Relaxed surfaces of AlLiMg2O4 (Cmmm)

Miller indices refer to the conventional cell with roughly a = 8.2 Å, b = 5.8 Å, c = 2.9 Å. A slab's termination, or an adsorbate's site, needn't be the most stable one. Unless it was free, the lattice is the bulk crystal's, which may come from another functional.

A (021) slab (5 Al, 5 Li, 10 Mg and 20 O atoms), relaxed in r2SCAN+rVV10:
40
Lattice="5.8063 0 0 -0.007 5.8063 0 0 0 22.7381" pbc="T T F"
Mg 4.406 1.473 7.241
O 5.708 3.066 7.215
Mg 1.468 4.408 7.241
O 3.06 5.711 7.215
O 5.728 5.735 7.221
Li 1.425 1.426 7.298
O 3.027 3.031 7.371
Al 4.414 4.42 7.422
Li 0.059 0.059 9.318
Mg 2.944 0.053 9.314
O 4.304 1.594 9.314
Mg 0.049 2.944 9.314
Al 2.939 2.943 9.315
O 1.588 4.306 9.314
O 4.317 4.323 9.284
O 1.569 1.57 9.405
O 2.878 2.882 11.264
O 2.87 0.163 11.369
Al 1.515 1.516 11.369
Mg 4.418 1.516 11.369
O 0.16 2.87 11.369
Mg 1.511 4.42 11.369
Li 4.414 4.42 11.369
O 0.151 0.151 11.474
O 1.461 1.462 13.333
Al 0.09 0.09 13.423
Mg 2.98 0.089 13.424
O 4.531 1.439 13.424
Mg 0.085 2.98 13.424
Li 2.97 2.974 13.42
O 1.434 4.533 13.424
O 4.511 4.517 13.454
Al 4.414 4.419 15.316
O 0.002 0.002 15.367
Li 1.604 1.606 15.44
Mg 4.43 1.559 15.497
O 3.101 3.104 15.517
O 5.769 3.128 15.523
Mg 1.554 4.431 15.497
O 3.121 5.773 15.523

A (100) slab (3 Al, 3 Li, 6 Mg and 12 O atoms), relaxed in r2SCAN+rVV10 with the first 8 atoms held:
24
Lattice="2.8798 0 0 0 5.8458 0 0 0 24.7196" pbc="T T F"
Li 0 0 11.268
O 1.44 1.613 11.268
Al 0 2.923 11.268
O 1.44 4.233 11.268
O 0 2.923 13.193
Mg 1.44 1.461 13.322
Mg 1.44 4.384 13.322
O 0 0 13.451
Li 0 2.923 7.03
O 1.44 1.256 7.116
O 1.44 4.59 7.116
Al 0 0 7.256
O 0 0 9.127
Mg 1.44 1.475 9.209
Mg 1.44 4.371 9.209
O 0 2.923 9.338
Al 0 0 15.382
O 1.44 1.303 15.375
Li 0 2.923 15.384
O 1.44 4.543 15.375
O 0 0 17.341
Mg 1.44 1.512 17.405
Mg 1.44 4.334 17.405
O 0 2.923 17.545
